Relaxed structures from a DFT study of the aqueous equilibrium [Sn(OH)(H2O)5]³⁺ ⇌ [Sn(OH)2(H2O)4]²⁺ + H⁺

They can include metastable forms and fragments. Learned potentials proposed many of the starting structures.

A dissolved species (13 H, 7 O and 1 Sn atoms, charge +3, singlet), relaxed in B3LYP-D4 in a continuum of water:
21
pbc="F F F"
Sn 0.17 0.087 0.132
O 1.194 0.965 1.556
O -1.826 0.695 0.909
O 1.602 0.465 -1.5
O -0.854 -0.953 -1.385
O 1.741 -1.484 0.124
O -0.71 -1.578 1.349
O -0.419 1.959 -0.962
H 0.636 1.593 2.048
H -1.952 1.636 1.126
H -2.154 0.175 1.666
H 2.541 0.284 -1.313
H 1.54 1.352 -1.899
H -0.6 -0.759 -2.31
H -1.831 -0.968 -1.342
H 1.873 -1.962 0.963
H 1.665 -2.165 -0.57
H -0.348 -1.647 2.253
H -0.647 -2.471 0.961
H -1.316 1.987 -1.344
H -0.305 2.789 -0.462

A dissolved species (11 H, 6 O and 1 Sn atoms, charge +3, singlet), relaxed in B3LYP-D4 in a continuum of water:
18
pbc="F F F"
Sn -0.119 -0.193 -0.165
O 1.56 -1.452 0.177
O -1.132 -1.348 1.307
O 1.136 1.197 -1.199
O 0.627 0.821 1.546
O -1.721 1.203 -0.069
O -0.854 -1.23 -1.654
H 2.349 -1.077 0.616
H 1.868 -2.005 -0.568
H -0.819 -2.262 1.458
H -2.108 -1.374 1.272
H 0.697 1.878 -1.746
H 1.86 0.816 -1.736
H 0.11 0.759 2.374
H 0.915 1.749 1.442
H -2.258 1.335 -0.875
H -1.566 2.078 0.338
H -0.545 -0.895 -2.515

A dissolved species (13 H, 7 O and 1 Sn atoms, charge +3, singlet), relaxed in B3LYP-D4 in a continuum of water:
21
pbc="F F F"
Sn 0.132 0.042 0.199
O 1.58 1.448 -0.769
O -0.421 2.125 0.632
O 1.28 -1.231 -1.264
O -0.603 -2.052 0.276
O -1.074 0.306 -1.511
O -1.804 0.074 1.324
O 1.354 -0.101 1.725
H 2.491 1.112 -0.859
H 1.324 1.78 -1.65
H 0.316 2.754 0.735
H -1.042 2.263 1.369
H 1.376 -0.859 -2.161
H 2.18 -1.47 -0.973
H -0.888 -2.399 1.141
H -0.014 -2.716 -0.128
H -1.536 -0.484 -1.855
H -1.72 1.04 -1.487
H -1.754 -0.215 2.254
H -2.549 -0.41 0.921
H 1.371 -1.006 2.082

A dissolved species (13 H, 7 O and 1 Sn atoms, charge +3, singlet), relaxed in B3LYP-D4 in a continuum of water:
21
pbc="F F F"
Sn -0.07 -0.08 -0.201
O -1.119 -0.817 -1.686
O -1.313 1.749 0.155
O -1.572 -0.499 1.382
O 1.897 -0.735 -0.951
O 1.086 0.823 1.307
O 0.734 1.412 -1.647
O 0.476 -2.059 0.728
H -1.91 -1.28 -1.358
H -1.976 1.923 -0.54
H -0.817 2.581 0.272
H -2.316 0.13 1.43
H -1.947 -1.398 1.419
H 2.087 -0.559 -1.891
H 2.114 -1.667 -0.77
H 2.014 0.529 1.404
H 0.692 0.868 2.202
H 1.418 2.021 -1.311
H 0.071 1.967 -2.097
H 0.523 -2.097 1.702
H -0.073 -2.815 0.448

A dissolved species with 12 outer waters (37 H, 19 O and 1 Sn atoms, charge +3, singlet), relaxed in B3LYP-D4 in a continuum of water:
57
pbc="F F F"
Sn 0.433 0.752 0.261
O 1.652 2.342 -0.795
O 0.115 2.73 1.191
O 1.253 -0.27 -1.491
O -0.131 -1.371 0.448
O -1.099 1.115 -1.095
O -1.193 0.609 1.794
O 1.913 0.501 1.581
H 2.516 2.477 -0.305
H 1.872 2.189 -1.746
H 0.495 3.443 0.651
H -0.815 3.03 1.466
H 1.613 0.272 -2.236
H 1.837 -1.08 -1.376
H 0.089 -1.845 1.297
H -0.079 -2.023 -0.301
H -1.457 0.237 -1.502
H -1.921 1.577 -0.726
H -0.833 0.297 2.662
H -1.936 0.015 1.508
H 2.333 -0.389 1.492
O -0.065 -3.092 -1.607
H -0.351 -3.989 -1.375
H 0.917 -3.12 -1.635
O -2.101 -1.092 -1.905
H -2.631 -1.081 -2.743
H -1.437 -1.806 -1.989
O 0.584 -2.572 2.727
H 0.474 -1.829 3.366
H 0.112 -3.335 3.093
O 2.962 -2.077 1.474
H 2.225 -2.453 2.01
H 3.779 -2.279 1.955
O 0.415 -0.107 3.849
H 0.532 0.306 4.718
H 1.131 0.238 3.267
O -2.257 3.623 1.787
H -2.806 3.077 1.176
H -2.553 3.391 2.68
O -3.28 -0.631 0.604
H -3.904 -1.285 0.953
H -2.955 -0.98 -0.257
O 3.706 2.464 0.883
H 3.241 1.701 1.304
H 4.558 2.114 0.58
O -3.357 1.997 -0.107
H -4.039 2.274 -0.739
H -3.605 1.091 0.198
O 2.61 -2.492 -1.175
H 2.841 -2.453 -0.211
H 3.444 -2.604 -1.656
O -3.568 -1.047 -4.187
H -3.434 -0.239 -4.708
H -4.525 -1.076 -4.024
O 2.121 1.507 -3.327
H 3.02 1.489 -3.693
H 1.538 1.762 -4.061

A dissolved species with 12 outer waters (37 H, 19 O and 1 Sn atoms, charge +3, singlet), relaxed in B3LYP-D4 in a continuum of water:
57
pbc="F F F"
Sn -0.116 0.448 0.085
O 1.173 2.063 -0.906
O -0.671 2.405 0.87
O 1.1 -0.602 -1.425
O -0.461 -1.688 0.318
O -1.315 0.705 -1.594
O -2.008 0.099 1.185
O 1.2 0.332 1.604
H 2.095 2.009 -0.55
H 1.255 1.922 -1.881
H 0.112 3.013 1.039
H -1.197 2.394 1.717
H 1.258 -0.088 -2.256
H 2.002 -0.877 -1.082
H -0.573 -2.046 1.248
H -0.18 -2.378 -0.342
H -1.549 -0.188 -2.024
H -2.209 1.182 -1.433
H -2.378 0.775 1.795
H -2.739 -0.321 0.647
H 1.542 -0.578 1.656
O 0 -3.388 -1.666
H 0.934 -3.376 -1.998
H -0.235 -4.321 -1.549
O 1.396 1.153 -3.47
H 0.678 1.262 -4.114
H 2.221 1.259 -3.971
O 3.533 -1.191 -0.571
H 3.727 -0.288 -0.228
H 3.56 -1.766 0.21
O -1.995 -1.641 -2.478
H -2.251 -1.745 -3.408
H -1.288 -2.309 -2.304
O 2.617 -3.326 -2.466
H 2.746 -3.138 -3.409
H 3.069 -2.597 -2.003
O -0.25 0.158 3.941
H 0.293 0.216 4.742
H 0.363 0.326 3.184
O -3.664 1.688 -1.254
H -3.732 2.319 -0.521
H -4.032 0.846 -0.908
O -3.824 -0.969 -0.439
H -4.456 -1.64 -0.139
H -3.298 -1.381 -1.161
O -0.798 -2.391 2.847
H -0.169 -3.04 3.197
H -0.611 -1.557 3.338
O 1.351 4.019 1.427
H 2.185 3.549 1.264
H 1.363 4.223 2.376
O 3.448 1.413 0.446
H 2.794 1.119 1.121
H 4.113 1.942 0.912
O -2.082 1.98 3.081
H -2.572 2.581 3.662
H -1.48 1.43 3.639

A dissolved species with 12 outer waters (35 H, 18 O and 1 Sn atoms, charge +3, singlet), relaxed in B3LYP-D4 in a continuum of water:
54
pbc="F F F"
Sn 0.336 -0.281 0.283
O 2.02 -1.528 0.612
O -0.711 -1.469 1.661
O 1.538 0.923 -0.984
O 1.102 0.727 1.949
O -1.149 1.18 0.185
O -0.302 -1.408 -1.266
H 2.93 -1.062 0.566
H 2.015 -2.348 0.047
H -0.438 -2.456 1.657
H -1.723 -1.442 1.586
H 1.586 1.911 -0.809
H 1.305 0.776 -1.956
H 0.488 1.041 2.682
H 1.907 1.335 1.852
H -1.74 1.189 -0.661
H -1.785 1.253 0.991
H -0.037 -0.995 -2.118
O -3.005 -1.508 -1.31
H -3.359 -2.23 -1.85
H -2.015 -1.591 -1.339
O 4.233 -0.215 0.538
H 3.991 0.667 0.905
H 4.92 -0.562 1.129
O 1.271 -3.632 -0.839
H 0.638 -3.008 -1.265
H 1.679 -4.158 -1.543
O -3.294 -1.345 1.374
H -3.806 -2.068 1.768
H -3.346 -1.461 0.389
O 1.833 3.49 -0.454
H 2.228 4.024 -1.163
H 1.035 3.97 -0.179
O -2.746 1.271 2.182
H -2.103 1.252 2.924
H -3.091 0.357 2.094
O -0.537 1.416 3.885
H -0.44 0.82 4.646
H -0.415 2.31 4.245
O 0.699 0.226 -3.346
H 1.314 -0.002 -4.059
H -0.008 0.791 -3.744
O 0.03 -3.946 1.606
H -0.72 -4.561 1.593
H 0.462 -4.038 0.726
O -2.733 1.182 -1.814
H -2.974 0.228 -1.826
H -2.294 1.366 -2.675
O 3.203 2.183 1.532
H 3.59 2.693 2.26
H 2.871 2.834 0.871
O -1.393 1.747 -4.199
H -1.217 2.693 -4.328
H -1.842 1.461 -5.011

A dissolved species with 12 outer waters (35 H, 18 O and 1 Sn atoms, charge +3, singlet), relaxed in B3LYP-D4 in a continuum of water:
54
pbc="F F F"
Sn -0.392 -0.063 0.339
O 1.052 -1.517 0.842
O -1.769 -1.112 1.59
O 1.011 1.151 -0.631
O 0.132 0.924 2.106
O -1.869 1.398 0.141
O -0.976 -1.135 -1.261
H 1.98 -1.168 1.11
H 1.163 -2.191 0.108
H -1.375 -1.726 2.284
H -2.464 -1.601 1.068
H 0.667 1.738 -1.405
H 1.92 0.773 -0.875
H 0.597 0.387 2.847
H 0.535 1.838 2.008
H -2.76 1.151 -0.29
H -1.616 2.367 -0.006
H -1.181 -0.546 -2.026
O 1.01 3.386 1.704
H 1.061 3.954 2.491
H 1.896 3.42 1.307
O -1.012 3.832 -0.157
H -1.6 4.57 0.068
H -0.289 3.834 0.514
O 3.226 -2.019 -2.621
H 2.41 -2.436 -2.254
H 3.05 -1.899 -3.567
O -4.149 0.613 -0.765
H -4.056 -0.365 -0.691
H -4.351 0.785 -1.698
O -0.646 -2.591 3.456
H -1.228 -2.867 4.184
H -0.249 -3.412 3.119
O 3.398 -0.636 1.384
H 3.578 -0.235 0.499
H 3.378 0.108 2.007
O 0.993 -2.997 -1.355
H 0.723 -3.928 -1.352
H 0.184 -2.464 -1.558
O -1.638 0.607 -3.325
H -2.592 0.782 -3.294
H -1.467 0.308 -4.232
O 0.04 2.635 -2.462
H -0.443 3.236 -1.857
H -0.638 2.025 -2.836
O -3.381 -2.013 -0.33
H -2.569 -1.923 -0.886
H -3.752 -2.891 -0.504
O 3.379 0.237 -1.194
H 3.976 0.877 -1.611
H 3.363 -0.57 -1.784
O 1.127 -0.512 3.978
H 0.575 -1.322 3.878
H 2.036 -0.797 3.793
